Relaxed surfaces of HfVN2 (P63/mmc)

Miller indices refer to the conventional cell with roughly a = 3.0 Å, c = 10.1 Å. A slab's termination, or an adsorbate's site, needn't be the most stable one. Unless it was free, the lattice is the bulk crystal's, which may come from another functional.

A (10-12) slab (24 Hf, 48 N and 24 V atoms), relaxed in r2SCAN with the first 36 atoms held:
96
Lattice="6.2048 0 0 0 11.5681 0 0 0 29.6963" pbc="T T F"
N 1.532 5.846 12.277
N 4.634 5.846 12.277
N 0.019 8.458 12.641
N 3.122 8.458 12.641
V 1.639 3.845 13.245
V 4.742 3.845 13.245
N 0.019 2.254 13.435
N 3.122 2.254 13.435
Hf 1.541 0.737 13.654
Hf 4.643 0.737 13.654
Hf 0.01 6.521 13.654
Hf 3.113 6.521 13.654
N 0.019 10.788 13.872
N 3.122 10.788 13.872
V 1.639 9.197 14.063
V 4.742 9.197 14.063
N 0.019 4.584 14.666
N 3.122 4.584 14.666
N 1.532 7.196 15.03
N 4.634 7.196 15.03
V 3.014 2.583 15.634
V 6.117 2.583 15.634
N 1.532 0.992 15.824
N 4.634 0.992 15.824
Hf 1.541 5.259 16.043
Hf 4.643 5.259 16.043
Hf 0.01 11.043 16.043
Hf 3.113 11.043 16.043
N 1.532 9.526 16.261
N 4.634 9.526 16.261
V 3.014 7.935 16.451
V 6.117 7.935 16.451
N 1.532 3.322 17.055
N 4.634 3.322 17.055
N 0.019 5.934 17.419
N 3.122 5.934 17.419
N 1.539 7.845 7.758
N 4.642 7.845 7.758
Hf 0.006 8.815 8.639
Hf 3.109 8.815 8.639
N 3.037 4.726 8.676
N 6.139 4.727 8.676
V 1.532 6.209 8.778
V 4.634 6.209 8.778
Hf 1.498 3.21 8.887
Hf 4.6 3.21 8.887
N 3.06 1.67 9.08
N 6.163 1.669 9.08
V 1.506 0.082 9.521
V 4.61 0.082 9.521
N 0.016 7.052 9.947
N 3.118 7.052 9.947
N 1.527 9.711 10.213
N 4.629 9.711 10.213
V 3.016 5.087 10.865
V 6.118 5.087 10.865
N 1.508 3.481 10.969
N 4.611 3.481 10.969
Hf 3.082 1.953 11.244
Hf 6.184 1.953 11.244
Hf 1.55 7.851 11.252
Hf 4.653 7.851 11.252
N 1.521 0.425 11.525
N 4.624 0.426 11.525
V 3.028 10.452 11.619
V 6.13 10.452 11.619
V 1.626 1.328 18.077
V 4.728 1.328 18.077
N 0.03 11.355 18.171
N 3.132 11.355 18.171
Hf 0.001 3.929 18.444
Hf 3.103 3.929 18.444
Hf 1.572 9.827 18.452
Hf 4.674 9.827 18.452
N 0.043 8.299 18.727
N 3.145 8.299 18.727
V 1.638 6.693 18.831
V 4.74 6.693 18.831
N 0.025 2.069 19.483
N 3.127 2.069 19.483
N 1.536 4.729 19.75
N 4.638 4.729 19.75
V 0.045 0.13 20.175
V 3.146 0.13 20.175
N 1.593 10.111 20.616
N 4.696 10.11 20.616
Hf 0.053 8.57 20.809
Hf 3.156 8.57 20.809
V 0.019 5.571 20.919
V 3.122 5.571 20.919
N 1.617 7.054 21.02
N 4.719 7.054 21.02
Hf 1.545 2.966 21.057
Hf 4.647 2.966 21.057
N 0.012 3.935 21.938
N 3.114 3.935 21.938

A (10-10) slab (16 Hf, 32 N and 16 V atoms), relaxed in r2SCAN with the first 32 atoms held:
64
Lattice="6.2048 0 0 0 10.2288 0 0 0 26.7307" pbc="T T F"
V 3.014 2.557 11.126
V 6.117 2.557 11.126
N 0.019 6.354 11.113
N 3.122 6.354 11.113
N 0.019 8.989 11.113
N 3.122 8.989 11.113
Hf 1.541 0 12.015
Hf 4.643 0 12.015
Hf 1.541 5.114 12.015
Hf 4.643 5.114 12.015
N 0.019 1.24 12.916
N 3.122 1.24 12.916
N 0.019 3.875 12.916
N 3.122 3.875 12.916
V 3.014 7.672 12.903
V 6.117 7.672 12.903
V 1.639 2.557 13.828
V 4.742 2.557 13.828
N 1.532 6.354 13.814
N 4.634 6.354 13.814
N 1.532 8.989 13.814
N 4.634 8.989 13.814
Hf 0.01 0 14.716
Hf 3.113 0 14.716
Hf 0.01 5.114 14.716
Hf 3.113 5.114 14.716
N 1.532 1.24 15.618
N 4.634 1.24 15.618
N 1.532 3.875 15.618
N 4.634 3.875 15.618
V 1.639 7.672 15.605
V 4.742 7.672 15.605
V 3.074 7.672 8.006
V 6.176 7.672 8.006
N 1.549 6.343 8.455
N 4.652 6.343 8.455
N 1.549 9 8.455
N 4.652 9 8.455
Hf 0.005 5.166 9.347
Hf 3.107 5.166 9.347
Hf 0.005 10.177 9.347
Hf 3.107 10.177 9.347
N 1.535 1.192 10.234
N 4.637 1.192 10.234
N 1.535 3.922 10.234
N 4.637 3.922 10.234
V 1.628 7.672 10.264
V 4.731 7.672 10.264
V 3.025 2.557 16.466
V 6.128 2.557 16.466
N 0.016 6.306 16.497
N 3.119 6.306 16.497
N 0.016 9.037 16.497
N 3.119 9.037 16.497
Hf 1.546 0.052 17.384
Hf 4.648 0.052 17.384
Hf 1.546 5.063 17.384
Hf 4.648 5.063 17.384
N 0.002 1.228 18.276
N 3.104 1.228 18.276
N 0.002 3.886 18.276
N 3.104 3.886 18.276
V 1.58 2.557 18.725
V 4.682 2.557 18.725

A (11-24) slab (16 Hf, 32 N and 16 V atoms), relaxed in r2SCAN with the first 28 atoms held:
64
Lattice="5.403 0 0 0 11.9636 0 0 0 25.5364" pbc="T T F"
Hf 0 1.614 10.788
Hf 0 7.596 10.788
V 0.888 4.646 10.854
V 4.515 10.627 10.854
N 3.603 0.559 11.438
N 4.501 3.463 11.446
N 1.8 6.541 11.438
N 0.902 9.445 11.446
V 3.59 5.359 12.03
V 1.813 11.34 12.03
Hf 2.702 2.408 12.096
Hf 2.702 8.39 12.096
N 0.902 1.344 12.731
N 4.501 7.325 12.731
N 1.8 4.288 12.805
N 3.603 10.27 12.805
Hf 0 3.223 13.44
Hf 0 9.205 13.44
V 4.515 0.273 13.507
V 0.888 6.255 13.507
N 3.603 2.168 14.091
N 4.501 5.072 14.098
N 1.8 8.15 14.091
N 0.902 11.054 14.098
V 1.813 0.986 14.682
Hf 2.702 4.017 14.749
V 3.59 6.968 14.682
Hf 2.702 9.999 14.749
N 1.545 1.389 7.656
N 3.858 7.37 7.657
Hf 0.044 0.059 8.156
Hf 5.359 6.04 8.156
V 0.845 2.993 8.415
V 4.558 8.975 8.415
N 1.738 4.908 8.734
N 3.666 10.89 8.734
N 4.531 1.9 8.818
N 0.872 7.881 8.818
Hf 2.752 0.8 9.263
Hf 2.651 6.782 9.263
V 3.469 3.862 9.577
V 1.934 9.843 9.577
N 4.501 5.734 10.027
N 0.902 11.715 10.027
N 1.786 2.725 10.18
N 3.617 8.707 10.18
N 0.916 2.906 15.356
N 4.487 8.888 15.356
N 1.8 5.88 15.509
N 3.604 11.861 15.509
V 4.636 1.77 15.959
V 0.767 7.752 15.959
Hf 5.353 4.831 16.273
Hf 0.051 10.813 16.273
N 3.574 3.732 16.719
N 1.83 9.714 16.719
N 0.964 0.724 16.803
N 4.439 6.706 16.803
V 1.857 2.639 17.121
V 3.546 8.62 17.121
Hf 2.658 5.573 17.381
Hf 2.746 11.555 17.381
N 1.157 4.243 17.88
N 4.247 10.225 17.88

A (10-14) slab (24 Hf, 48 N and 24 V atoms, net moment 0.9 μB), relaxed in r2SCAN with the first 36 atoms held:
96
Lattice="6.2048 0 0 0 14.8795 0 0 0 26.0861" pbc="T T F"
N 1.532 0.197 11.158
N 4.634 0.197 11.158
N 0.019 3.971 11.214
N 3.122 3.971 11.214
Hf 1.541 5.478 11.495
Hf 4.643 5.478 11.495
Hf 1.541 12.918 11.495
Hf 4.643 12.918 11.495
N 0.019 6.985 11.775
N 3.122 6.985 11.775
N 1.532 10.758 11.832
N 4.634 10.758 11.832
V 1.639 8.552 12.105
V 4.742 8.552 12.105
V 3.014 0.441 12.741
V 6.117 0.441 12.741
N 0.019 13.115 13.015
N 3.122 13.115 13.015
N 1.532 2.009 13.071
N 4.634 2.009 13.071
Hf 0.01 3.516 13.352
Hf 3.113 3.516 13.352
Hf 0.01 10.956 13.352
Hf 3.113 10.956 13.352
N 1.532 5.023 13.632
N 4.634 5.023 13.632
N 0.019 8.796 13.689
N 3.122 8.796 13.689
V 3.014 6.59 13.963
V 6.117 6.59 13.963
V 1.639 13.359 14.598
V 4.742 13.359 14.598
N 0.019 0.047 14.929
N 3.122 0.047 14.929
N 1.532 11.153 14.872
N 4.634 11.153 14.872
N 3.092 8.193 7.537
N 6.194 8.193 7.537
Hf 1.549 1.872 7.824
Hf 4.651 1.871 7.824
Hf 1.542 9.538 7.811
Hf 4.644 9.538 7.811
N 3.094 11.078 8.063
N 6.197 11.078 8.062
N 1.555 14.74 8.138
N 4.657 14.739 8.138
V 1.546 12.429 8.605
V 4.648 12.429 8.606
V 0.011 4.229 9.221
V 3.113 4.229 9.221
N 3.101 2.128 9.311
N 6.204 2.128 9.311
N 1.547 5.753 9.33
N 4.649 5.753 9.33
Hf 3.101 7.329 9.32
Hf 6.204 7.329 9.32
Hf 3.097 14.811 9.574
Hf 6.2 14.811 9.574
N 1.538 8.928 9.852
N 4.641 8.928 9.852
N 3.099 12.674 10.031
N 6.202 12.673 10.03
V 3.048 10.51 10.284
V 6.15 10.51 10.284
V 1.617 2.391 10.834
V 4.72 2.391 10.834
Hf 1.548 1.56 15.189
Hf 4.65 1.56 15.189
Hf 1.547 8.968 15.259
Hf 4.65 8.966 15.26
N 0.001 3.106 15.394
N 3.104 3.106 15.394
N 1.536 6.799 15.569
N 4.634 6.798 15.575
V 1.533 4.647 15.759
V 4.637 4.647 15.759
V 0.018 11.596 16.325
V 3.105 11.61 16.306
N 0 9.375 16.756
N 3.092 9.37 16.771
N 1.557 13.036 16.797
N 4.664 13.034 16.796
Hf 0.013 14.509 17.023
Hf 3.116 14.507 17.023
N 3.087 4.759 17.212
N 6.193 4.767 17.205
Hf 6.202 6.811 17.247
V 3.095 2.791 17.317
V 6.198 2.795 17.317
Hf 3.104 6.798 17.259
N 1.548 1.202 17.36
N 4.649 1.202 17.36
V 1.558 9.322 18.033
V 4.651 9.291 18.055
N 1.557 7.61 18.44
N 4.653 7.558 18.45
